Relaxed structures from a DFT study of HfCp2Cl2 adsorbed on hydroxylated α-Al2O3(0001), with 15.3 bridging OH per nm²

They can include metastable forms and reference structures, such as a clean host or a free molecule. Learned potentials proposed many of the starting structures, and made any amorphous part.

The free adsorbate (C10Cl2H10Hf), relaxed in r2SCAN+rVV10:
23
C10Cl2H10Hf
Hf -0.258 0.566 0.275
C 0.854 -1.403 1.304
C 0.355 -0.659 2.396
C -1.051 -0.663 2.327
C -1.432 -1.444 1.207
C -0.26 -1.908 0.579
H 1.894 -1.581 1.081
H 0.95 -0.127 3.12
H -1.722 -0.134 2.984
H -2.443 -1.619 0.876
H -0.215 -2.531 -0.3
C 1.58 1.102 -1.342
C 1.167 -0.216 -1.617
C -0.168 -0.167 -2.098
C -0.555 1.192 -2.154
C 0.51 1.974 -1.671
H 2.529 1.4 -0.924
H 1.758 -1.108 -1.477
H -0.77 -1.01 -2.397
H -1.523 1.558 -2.453
H 0.503 3.043 -1.531
Cl -2.494 1.426 0.275
Cl 0.793 2.307 1.539

A slab (Al49C10Cl2H31HfO84), relaxed in r2SCAN+rVV10 with the first 35 atoms held:
177
Lattice="12.5758 0 0 -6.2879 10.891 0 0 0 28" pbc="T T F"
Al 0.001 0 5
Al 8.085 1.556 5
Al 3.594 3.112 5
Al -0.897 4.668 5
Al 7.187 6.224 5
Al 2.696 7.78 5
Al -1.796 9.335 5
O 11.002 0.59 5.137
O 1.299 1.069 5.137
O 3.871 1.453 5.137
O 6.511 2.146 5.137
O 9.383 2.625 5.137
O -0.621 3.009 5.137
O 2.019 3.702 5.137
O 4.892 4.181 5.137
O 7.464 4.565 5.137
O -2.472 5.258 5.137
O 0.401 5.737 5.137
O 2.972 6.121 5.137
O 5.612 6.814 5.137
O -4.091 7.293 5.137
O -1.519 7.677 5.137
O 1.121 8.369 5.137
O 3.994 8.848 5.137
O 6.565 9.233 5.137
O -3.37 9.925 5.137
O -0.498 10.404 5.137
O 2.074 10.789 5.137
Al 5.391 1.038 6.002
Al 0.899 2.594 6.002
Al 8.984 4.149 6.002
Al 4.492 5.705 6.002
Al 0.001 7.261 6.002
Al -4.49 8.817 6.002
Al 3.594 10.373 6.002
Al 2.696 0.518 6.282
Al 10.779 2.074 6.279
Al 6.289 3.631 6.28
Al 1.798 5.187 6.28
Al -2.695 6.744 6.281
Al 5.391 8.298 6.281
Al 0.898 9.854 6.28
O 4.275 0.065 7.282
O 6.787 0.558 7.276
O 9.597 0.931 7.275
O -0.217 1.622 7.281
O 2.297 2.115 7.279
O 5.106 2.488 7.276
O 7.868 3.178 7.278
O 10.382 3.668 7.279
O 0.612 4.043 7.281
O 3.378 4.733 7.277
O 5.894 5.229 7.276
O 8.702 5.601 7.278
O -1.112 6.287 7.283
O 1.399 6.779 7.28
O 4.209 7.156 7.276
O 6.973 7.849 7.28
O -3.091 8.341 7.28
O -0.283 8.71 7.28
O 2.479 9.397 7.278
O 4.992 9.893 7.279
O -4.775 10.271 7.282
Al 8.084 1.553 8.146
Al 3.597 3.111 8.147
Al -0.9 4.664 8.148
Al 2.698 7.775 8.149
Al 7.191 6.228 8.153
Al -1.795 9.334 8.156
Al -6.288 10.89 8.153
Al 5.387 1.036 8.611
Al 0.896 2.593 8.607
Al 8.978 4.152 8.609
Al 4.502 5.707 8.608
Al -0.004 7.258 8.613
Al -4.49 8.823 8.619
Al 3.588 10.368 8.61
O 8.354 0.115 9.452
O 11.181 0.475 9.465
O 1.101 0.974 9.476
O 3.877 1.675 9.467
O 6.691 2.035 9.466
O 9.188 2.515 9.455
O -0.624 3.222 9.478
O 2.204 3.595 9.459
O 4.715 4.073 9.456
O 7.466 4.792 9.462
O -2.283 5.145 9.464
O 0.221 5.621 9.477
O 2.978 6.342 9.457
O 5.803 6.711 9.459
O 8.304 7.19 9.468
O -1.52 7.898 9.467
O 1.307 8.246 9.467
O 3.806 8.74 9.466
O 6.568 9.462 9.472
O -3.192 9.821 9.482
O -0.685 10.294 9.462
Al 2.686 0.536 10.417
Al 10.745 2.058 10.379
Al 6.304 3.639 10.4
Al 1.821 5.181 10.362
Al -2.689 6.741 10.396
Al 5.392 8.297 10.391
Al 0.899 9.845 10.379
Al 12.55 0.023 10.725
Al 8.044 1.569 10.713
Al 3.625 3.12 10.712
Al -0.92 4.675 10.713
Al 7.17 6.249 10.726
Al 2.674 7.793 10.722
Al -1.818 9.366 10.729
O 4.073 0.001 11.627
O 6.931 0.428 11.591
H 4.802 0.644 11.642
O 9.573 1.083 11.553
O 2.502 2.022 11.617
O 5.143 2.664 11.584
O 7.673 3.095 11.62
O 10.507 3.557 11.585
H 8.424 3.711 11.645
O 0.626 4.147 11.607
O 3.18 4.643 11.61
O 6.027 5.124 11.571
H 3.931 5.263 11.641
O 8.711 5.772 11.567
O -1.304 6.191 11.632
O 1.555 6.635 11.61
H -0.562 6.819 11.647
O 4.213 7.318 11.565
O 6.763 7.768 11.629
O -2.937 8.225 11.613
O -0.275 8.867 11.563
O 2.264 9.309 11.625
O 5.134 9.779 11.605
O -4.783 10.486 11.61
O -0.509 1.514 11.657
H 1.701 2.556 11.664
H 7.513 8.384 11.675
H 3.018 9.922 11.652
H 0.086 2.262 11.76
H 7.323 0.143 12.421
H 1.98 6.364 12.428
H 5.517 9.505 12.442
H 1.651 0 12.468
H 9.775 1.276 12.467
H 5.236 2.99 12.483
H -1.797 3.316 12.471
H 0.739 4.542 12.475
H 6.242 4.909 12.483
H 8.852 6.004 12.485
H 4.399 7.532 12.479
H -2.566 7.949 12.454
H -0.061 9.085 12.469
H 7.152 2.128 13.647
H 3.242 0.869 13.729
H 5.397 0.108 13.774
H 2.921 3.495 13.773
C 6.905 1.557 14.534
C 5.973 0.495 14.602
C 3.031 1.45 14.616
C 2.846 2.848 14.636
Cl 5.574 4.404 14.736
C 7.405 1.784 15.839
Hf 4.959 2.357 15.893
C 5.907 0.061 15.956
C 2.902 0.977 15.952
C 2.623 3.246 15.976
H 8.093 2.563 16.128
H 2.501 4.259 16.329
H -0.985 10.144 16.336
H -3.325 10.839 16.271
C 6.806 0.847 16.709
C 2.634 2.086 16.784
H 6.965 0.781 17.773
H 2.512 2.062 17.855
Cl 5.261 3.188 18.119

A slab (Al49C10Cl2H31HfO84), relaxed in r2SCAN+rVV10 with the first 35 atoms held:
177
Lattice="12.5758 0 0 -6.2879 10.891 0 0 0 28" pbc="T T F"
Al 0.001 0 5
Al 8.085 1.556 5
Al 3.594 3.112 5
Al -0.897 4.668 5
Al 7.187 6.224 5
Al 2.696 7.78 5
Al -1.796 9.335 5
O 11.002 0.59 5.137
O 1.299 1.069 5.137
O 3.871 1.453 5.137
O 6.511 2.146 5.137
O 9.383 2.625 5.137
O -0.621 3.009 5.137
O 2.019 3.702 5.137
O 4.892 4.181 5.137
O 7.464 4.565 5.137
O -2.472 5.258 5.137
O 0.401 5.737 5.137
O 2.972 6.121 5.137
O 5.612 6.814 5.137
O -4.091 7.293 5.137
O -1.519 7.677 5.137
O 1.121 8.369 5.137
O 3.994 8.848 5.137
O 6.565 9.233 5.137
O -3.37 9.925 5.137
O -0.498 10.404 5.137
O 2.074 10.789 5.137
Al 5.391 1.038 6.002
Al 0.899 2.594 6.002
Al 8.984 4.149 6.002
Al 4.492 5.705 6.002
Al 0.001 7.261 6.002
Al -4.49 8.817 6.002
Al 3.594 10.373 6.002
Al 2.696 0.519 6.281
Al 10.78 2.074 6.279
Al 6.289 3.632 6.28
Al 1.799 5.187 6.28
Al -2.695 6.744 6.28
Al 5.391 8.298 6.281
Al 0.899 9.854 6.28
O 4.277 0.066 7.281
O 6.788 0.558 7.276
O 9.597 0.933 7.278
O -0.217 1.624 7.283
O 2.297 2.116 7.278
O 5.107 2.489 7.279
O 7.868 3.177 7.279
O 10.381 3.672 7.28
O 0.613 4.044 7.28
O 3.379 4.732 7.28
O 5.894 5.226 7.28
O 8.699 5.6 7.281
O -1.115 6.29 7.28
O 1.4 6.781 7.277
O 4.211 7.154 7.279
O 6.97 7.847 7.28
O -3.092 8.341 7.277
O -0.282 8.712 7.278
O 2.481 9.397 7.28
O 4.993 9.895 7.277
O -4.775 10.271 7.279
Al 8.084 1.554 8.145
Al -0.899 4.67 8.146
Al 0.001 -0.001 8.152
Al 3.595 3.11 8.151
Al 7.188 6.228 8.158
Al 2.701 7.774 8.151
Al -1.795 9.335 8.154
Al 5.385 1.035 8.611
Al 0.894 2.597 8.612
Al 8.98 4.152 8.607
Al 4.499 5.704 8.614
Al 0.001 7.264 8.608
Al -4.493 8.824 8.614
Al 3.592 10.365 8.61
O 8.354 0.108 9.455
O 11.184 0.48 9.46
O 1.108 0.972 9.469
O 3.869 1.679 9.466
O 6.691 2.026 9.469
O 9.187 2.518 9.462
O -0.634 3.239 9.472
O 2.204 3.59 9.466
O 4.712 4.074 9.47
O 7.471 4.776 9.475
O -2.292 5.153 9.476
O 0.22 5.63 9.458
O 2.977 6.34 9.463
O 5.807 6.693 9.47
O 8.299 7.19 9.459
O -1.515 7.909 9.457
O 1.311 8.249 9.466
O 3.815 8.737 9.466
O 6.564 9.463 9.464
O -3.185 9.822 9.466
O -0.681 10.299 9.469
Al 2.693 0.522 10.392
Al 10.764 2.07 10.37
Al 6.296 3.623 10.394
Al 1.806 5.184 10.385
Al -2.691 6.779 10.386
Al 5.407 8.292 10.392
Al 0.902 9.831 10.389
Al 12.545 0.033 10.727
Al 8.049 1.525 10.711
Al 3.578 3.133 10.721
Al -0.904 4.703 10.707
Al 7.197 6.232 10.737
Al 2.687 7.792 10.723
Al -1.811 9.371 10.731
O 9.608 1.118 11.542
O 6.936 0.412 11.615
O -0.441 1.579 11.613
O 2.445 2.01 11.61
H 0.318 2.188 11.613
O 5.117 2.658 11.578
O 7.656 3.039 11.641
H 8.507 3.494 11.639
O 10.46 3.624 11.613
O 0.618 4.209 11.563
O 3.174 4.653 11.626
O 6.072 5.1 11.617
H 3.919 5.277 11.649
O 8.744 5.884 11.635
O -1.297 6.229 11.608
O 1.552 6.663 11.603
H -0.547 6.849 11.628
O 4.227 7.315 11.568
O 6.774 7.762 11.616
O -2.96 8.257 11.576
O -0.274 8.864 11.566
O 2.28 9.31 11.624
O 5.136 9.786 11.605
H 3.037 9.919 11.649
O -4.779 10.457 11.573
O -2.219 10.89 11.632
H 4.817 0.62 11.658
H 7.531 8.37 11.652
H 9.158 5.027 11.779
H 7.332 0.148 12.449
H 2.83 1.728 12.443
H 1.918 6.388 12.447
H -2.709 7.907 12.432
H 9.781 1.246 12.48
H 5.259 2.946 12.479
H -1.803 3.278 12.455
H 0.804 4.446 12.471
H 6.431 4.879 12.48
H 4.399 7.558 12.477
H -0.101 9.115 12.473
H 5.497 9.525 12.456
H -4.607 10.694 12.483
H -1.162 5.321 13.632
H -0.168 2.818 13.933
H 7.807 3.44 13.857
H 8.962 5.838 14.023
C -0.824 4.863 14.554
C -0.274 3.566 14.708
Cl 9.928 1.53 14.765
C 7.963 4.003 14.768
C 8.606 5.256 14.862
C -0.806 5.487 15.833
Hf 10.124 3.625 15.975
H -1.133 6.492 16.047
C 0.048 3.38 16.07
C 7.624 3.582 16.079
C 8.66 5.613 16.238
H 7.168 2.641 16.345
H 0.433 2.476 16.515
H -3.507 6.525 16.645
C -0.268 4.574 16.762
C 8.033 4.588 16.98
H -0.155 4.736 17.822
H 7.937 4.552 18.053
Cl 10.196 2.678 18.174

A slab (Al49C10Cl2H31HfO84), relaxed in r2SCAN+rVV10 with the first 35 atoms held:
177
Lattice="12.5758 0 0 -6.2879 10.891 0 0 0 28" pbc="T T F"
Al 0.001 0 5
Al 8.085 1.556 5
Al 3.594 3.112 5
Al -0.897 4.668 5
Al 7.187 6.224 5
Al 2.696 7.78 5
Al -1.796 9.335 5
O 11.002 0.59 5.137
O 1.299 1.069 5.137
O 3.871 1.453 5.137
O 6.511 2.146 5.137
O 9.383 2.625 5.137
O -0.621 3.009 5.137
O 2.019 3.702 5.137
O 4.892 4.181 5.137
O 7.464 4.565 5.137
O -2.472 5.258 5.137
O 0.401 5.737 5.137
O 2.972 6.121 5.137
O 5.612 6.814 5.137
O -4.091 7.293 5.137
O -1.519 7.677 5.137
O 1.121 8.369 5.137
O 3.994 8.848 5.137
O 6.565 9.233 5.137
O -3.37 9.925 5.137
O -0.498 10.404 5.137
O 2.074 10.789 5.137
Al 5.391 1.038 6.002
Al 0.899 2.594 6.002
Al 8.984 4.149 6.002
Al 4.492 5.705 6.002
Al 0.001 7.261 6.002
Al -4.49 8.817 6.002
Al 3.594 10.373 6.002
Al 2.696 0.52 6.281
Al 10.779 2.075 6.281
Al 6.289 3.631 6.281
Al 1.797 5.187 6.281
Al -2.694 6.742 6.281
Al 5.39 8.299 6.281
Al 0.899 9.854 6.281
O 4.273 0.065 7.281
O 6.788 0.559 7.277
O 9.597 0.933 7.28
O -0.216 1.622 7.28
O 2.298 2.116 7.278
O 5.106 2.489 7.279
O 7.869 3.177 7.28
O 10.382 3.67 7.277
O 0.615 4.045 7.279
O 3.377 4.734 7.281
O 5.889 5.229 7.278
O 8.7 5.602 7.279
O -1.113 6.289 7.279
O 1.4 6.782 7.278
O 4.208 7.157 7.28
O 6.97 7.845 7.283
O -3.094 8.339 7.279
O -0.284 8.711 7.277
O 2.48 9.401 7.28
O 4.993 9.894 7.278
O -4.775 10.268 7.28
Al 0.001 0.001 8.147
Al -0.898 4.667 8.15
Al -1.794 9.333 8.15
Al 8.085 1.554 8.153
Al 3.595 3.111 8.151
Al 7.187 6.221 8.151
Al 2.695 7.779 8.151
Al 5.387 1.036 8.612
Al 0.897 2.597 8.611
Al 8.98 4.15 8.611
Al 4.489 5.707 8.613
Al -0.001 7.262 8.612
Al -4.494 8.817 8.611
Al 3.588 10.374 8.612
O 8.358 0.121 9.465
O 11.185 0.479 9.465
O 1.113 0.967 9.464
O 3.868 1.679 9.464
O 6.693 2.033 9.467
O 9.195 2.522 9.468
O -0.623 3.231 9.465
O 2.204 3.591 9.469
O 4.706 4.078 9.467
O 7.455 4.788 9.455
O -2.282 5.145 9.462
O 0.216 5.632 9.467
O 2.972 6.345 9.466
O 5.796 6.704 9.476
O 8.297 7.189 9.472
O -1.526 7.896 9.457
O 1.308 8.258 9.462
O 3.809 8.744 9.466
O 6.566 9.456 9.469
O -3.193 9.812 9.475
O -0.686 10.295 9.46
Al 2.697 0.52 10.387
Al 10.777 2.074 10.387
Al 6.29 3.629 10.385
Al 1.8 5.187 10.391
Al -2.69 6.742 10.384
Al 5.389 8.298 10.39
Al 0.897 9.85 10.396
Al 12.553 0.023 10.713
Al 8.059 1.57 10.726
Al 3.573 3.136 10.723
Al -0.916 4.685 10.719
Al 7.166 6.242 10.723
Al 2.672 7.801 10.721
Al -1.814 9.35 10.719
O 8.717 5.753 11.527
O -0.274 8.877 11.546
O 6.927 0.444 11.604
H 4.842 0.597 11.633
O 9.604 1.101 11.567
O -0.423 1.543 11.626
O 2.449 2.002 11.613
H 0.326 2.163 11.644
O 5.114 2.661 11.569
O 7.662 3.096 11.625
O -2.043 3.559 11.617
H 8.422 3.702 11.63
O 0.623 4.21 11.569
O 3.169 4.654 11.63
O 6.049 5.114 11.619
O -1.318 6.206 11.631
O 1.542 6.671 11.603
O 4.215 7.327 11.573
O 6.777 7.77 11.643
O -2.934 8.223 11.623
H 7.53 8.386 11.634
O 2.273 9.321 11.626
O 5.138 9.783 11.604
H 3.021 9.941 11.65
O -4.778 10.456 11.59
O -2.208 10.882 11.613
H 3.918 5.274 11.659
H -0.565 6.822 11.654
H -1.639 3.259 12.435
H 6.448 4.817 12.441
H -2.513 7.94 12.44
H 5.521 9.514 12.441
H 7.265 0.15 12.453
H 9.764 1.35 12.477
H 2.837 1.739 12.451
H 5.28 2.919 12.475
H 0.797 4.46 12.476
H 8.931 5.819 12.455
H 1.899 6.413 12.455
H 4.357 7.6 12.479
H -0.13 9.011 12.485
H -4.694 10.842 12.463
H -2.873 10.396 13.572
H 7.889 7.114 13.7
H -2.185 6.095 13.882
H -5.256 9.302 14.133
C -3.352 10.367 14.546
C 8.376 6.752 14.597
C -2.9 6.198 14.691
Cl -0.769 8.485 14.803
C -4.602 9.784 14.845
C -2.808 10.867 15.759
H 4.448 0.439 15.87
C 7.806 6.736 15.899
C -2.661 5.867 16.044
Hf -2.893 8.368 15.955
H 6.815 7.077 16.158
C -4.824 9.906 16.244
H -1.74 5.477 16.448
C 8.753 6.184 16.785
H 6.884 9.562 16.785
C -3.722 10.6 16.796
H -3.581 10.826 17.84
H 8.635 6.069 17.851
Cl -2.03 8.372 18.188

A slab (Al49C10Cl2H31HfO84), relaxed in r2SCAN+rVV10 with the first 35 atoms held:
177
Lattice="12.5758 0 0 -6.2879 10.891 0 0 0 28" pbc="T T F"
Al 0.001 0 5
Al 8.085 1.556 5
Al 3.594 3.112 5
Al -0.897 4.668 5
Al 7.187 6.224 5
Al 2.696 7.78 5
Al -1.796 9.335 5
O 11.002 0.59 5.137
O 1.299 1.069 5.137
O 3.871 1.453 5.137
O 6.511 2.146 5.137
O 9.383 2.625 5.137
O -0.621 3.009 5.137
O 2.019 3.702 5.137
O 4.892 4.181 5.137
O 7.464 4.565 5.137
O -2.472 5.258 5.137
O 0.401 5.737 5.137
O 2.972 6.121 5.137
O 5.612 6.814 5.137
O -4.091 7.293 5.137
O -1.519 7.677 5.137
O 1.121 8.369 5.137
O 3.994 8.848 5.137
O 6.565 9.233 5.137
O -3.37 9.925 5.137
O -0.498 10.404 5.137
O 2.074 10.789 5.137
Al 5.391 1.038 6.002
Al 0.899 2.594 6.002
Al 8.984 4.149 6.002
Al 4.492 5.705 6.002
Al 0.001 7.261 6.002
Al -4.49 8.817 6.002
Al 3.594 10.373 6.002
Al 2.696 0.519 6.281
Al 10.78 2.075 6.28
Al 6.289 3.631 6.281
Al 1.798 5.187 6.281
Al -2.695 6.742 6.281
Al 5.391 8.298 6.281
Al 0.899 9.854 6.28
O 4.275 0.064 7.284
O 6.788 0.558 7.279
O 9.597 0.932 7.278
O -0.216 1.621 7.28
O 2.299 2.115 7.279
O 5.106 2.488 7.281
O 7.868 3.176 7.28
O 10.382 3.669 7.276
O 0.615 4.044 7.279
O 3.377 4.732 7.282
O 5.89 5.226 7.277
O 8.699 5.6 7.277
O -1.113 6.289 7.279
O 1.4 6.782 7.277
O 4.208 7.156 7.279
O 6.97 7.845 7.28
O -3.092 8.339 7.279
O -0.283 8.712 7.279
O 2.48 9.4 7.279
O 4.993 9.894 7.278
O -4.773 10.268 7.28
Al 0.002 -0.001 8.149
Al -0.898 4.665 8.148
Al 2.697 7.777 8.149
Al 8.086 1.554 8.151
Al 3.595 3.11 8.153
Al 7.187 6.221 8.151
Al -1.795 9.332 8.153
Al 5.387 1.037 8.613
Al 0.896 2.593 8.612
Al 8.979 4.149 8.611
Al 4.491 5.704 8.612
Al -0.001 7.26 8.608
Al -4.493 8.817 8.611
Al 3.592 10.373 8.61
O 8.361 0.119 9.462
O 11.185 0.479 9.465
O 1.113 0.965 9.465
O 3.87 1.672 9.471
O 6.693 2.031 9.47
O 9.196 2.518 9.465
O -0.623 3.231 9.463
O 2.205 3.587 9.469
O 4.706 4.074 9.469
O 7.458 4.786 9.458
O -2.285 5.144 9.458
O 0.218 5.63 9.464
O 2.972 6.342 9.465
O 5.796 6.7 9.469
O 8.297 7.187 9.461
O -1.522 7.899 9.461
O 1.31 8.255 9.461
O 3.809 8.743 9.465
O 6.564 9.456 9.463
O -3.188 9.811 9.48
O -0.686 10.297 9.47
Al 2.694 0.516 10.395
Al 10.778 2.073 10.39
Al 6.292 3.63 10.391
Al 1.8 5.183 10.387
Al -2.698 6.736 10.381
Al 5.391 8.294 10.387
Al 0.905 9.852 10.378
Al 12.549 0.021 10.715
Al 8.061 1.575 10.724
Al 3.574 3.131 10.725
Al -0.919 4.682 10.715
Al 7.171 6.239 10.724
Al 2.676 7.796 10.72
Al -1.811 9.348 10.728
O 8.716 5.772 11.547
O -0.26 8.865 11.548
O 6.939 0.437 11.611
O 9.602 1.1 11.569
O -0.427 1.54 11.626
O 2.45 1.997 11.615
H 0.321 2.161 11.649
O 5.114 2.656 11.575
O 7.663 3.097 11.626
O -2.052 3.562 11.602
H 8.416 3.711 11.648
O 0.622 4.209 11.565
O 3.17 4.652 11.63
O 6.047 5.112 11.617
O -1.303 6.218 11.608
O 1.548 6.668 11.61
H -0.543 6.825 11.566
O 4.216 7.321 11.57
O 6.771 7.77 11.621
O -2.943 8.222 11.61
H 7.523 8.386 11.615
O 2.273 9.317 11.627
O 5.137 9.779 11.606
O -4.78 10.445 11.58
O -2.21 10.868 11.646
H 4.832 0.593 11.657
H 3.922 5.268 11.655
H 3.028 9.93 11.652
H 7.342 0.144 12.432
H 2.84 1.721 12.448
H 6.445 4.842 12.449
H 1.937 6.385 12.441
H -2.596 7.884 12.439
H 5.523 9.514 12.444
H 9.772 1.353 12.476
H 5.282 2.937 12.474
H -1.698 3.303 12.456
H 0.793 4.454 12.474
H 8.888 5.915 12.483
H 4.374 7.587 12.476
H -0.009 9.026 12.456
H -4.693 10.765 12.479
H -0.841 7.061 13.642
H -3.072 9.977 13.613
H 7.491 8.226 13.833
H -0.813 9.69 14.3
C -3.613 9.743 14.523
C -0.704 7.486 14.629
C -4.69 8.834 14.636
Cl 9.049 5.925 14.809
C -0.694 8.854 14.976
C -0.547 6.736 15.825
C -3.389 10.309 15.81
H -0.559 5.659 15.897
Hf -2.77 7.911 15.969
C 7.466 8.813 15.985
H 3.644 0.159 16.054
H 6.701 8.179 16.405
C -0.553 8.95 16.387
C -4.316 9.739 16.706
C -0.433 7.637 16.899
H -0.51 9.861 16.963
H -4.383 9.935 17.764
H -0.337 7.374 17.939
Cl -3.237 7.159 18.192
